Relaxed crystal structures

Ga2V2S5 (R-3m), relaxed in r2SCAN:
{"group": "R-3m", "cell": {"a": 3.648, "c": 46.163}, "sites": [["S", "3a", 0, 0, 0], ["V", "6c", 0, 0, 0.3655], ["S", "6c", 0, 0, 0.2737], ["Ga", "6c", 0, 0, 0.2259], ["S", "6c", 0, 0, 0.1292]]}

Ga2V2S5 (P-3m1), relaxed in r2SCAN:
{"group": "P-3m1", "cell": {"a": 3.636, "c": 15.472}, "sites": [["S", "1a", 0, 0, 0], ["V", "2d", "1/3", "2/3", 0.0959], ["S", "2d", "2/3", "1/3", 0.1787], ["Ga", "2d", "2/3", "1/3", 0.3218], ["S", "2d", "1/3", "2/3", 0.3877]]}

Ga2V3S6 (P-3m1), relaxed in r2SCAN:
{"group": "P-3m1", "cell": {"a": 3.633, "c": 18.377}, "sites": [["V", "1a", 0, 0, 0], ["S", "2d", "1/3", "2/3", 0.0792], ["V", "2d", "2/3", "1/3", 0.1605], ["S", "2c", 0, 0, 0.2297], ["Ga", "2c", 0, 0, 0.35], ["S", "2d", "1/3", "2/3", 0.4052]]}

GeV2S4 (Fd-3m), relaxed in r2SCAN:
{"group": "Fd-3m", "origin": 2, "cell": {"a": 10.121}, "sites": [["Ge", "8a", 0.125, 0.125, 0.125], ["V", "16d", 0.5, 0.5, 0.5], ["S", "32e", 0.2562, 0.2562, 0.2562]]}

GeV2S4 (P-3m1), relaxed in r2SCAN:
{"group": "P-3m1", "cell": {"a": 7.114, "c": 6.04}, "sites": [["V", "3e", 0.5, 0, 0], ["V", "1b", 0, 0, 0.5], ["Ge", "2d", "1/3", "2/3", 0.4194], ["S", "2d", "1/3", "2/3", 0.7889], ["S", "6i", 0.1701, 0.8299, 0.2505]]}

GeV2S4 (P21/m), relaxed in r2SCAN:
{"group": "P2_1/m", "cell": {"a": 6.232, "b": 7.356, "c": 6.093, "beta": 89.59}, "sites": [["V", "2a", 0, 0, 0], ["V", "2e", 0.5086, 0.25, 0.0173], ["Ge", "2e", 0.175, 0.25, 0.589], ["S", "2e", 0.1657, 0.25, 0.2126], ["S", "2e", 0.8543, 0.25, 0.7639], ["S", "4f", 0.3369, 0.0214, 0.7776]]}

Ga2V2S5 (R3m), relaxed in r2SCAN:
{"group": "R3m", "cell": {"a": 3.635, "c": 46.077}, "sites": [["S", "3a", 0, 0, 0], ["V", "3a", 0, 0, 0.3646], ["V", "3a", 0, 0, 0.3021], ["S", "3a", 0, 0, 0.7258], ["S", "3a", 0, 0, 0.6076], ["Ga", "3a", 0, 0, 0.7737], ["Ga", "3a", 0, 0, 0.5596], ["S", "3a", 0, 0, 0.129], ["S", "3a", 0, 0, 0.871]]}
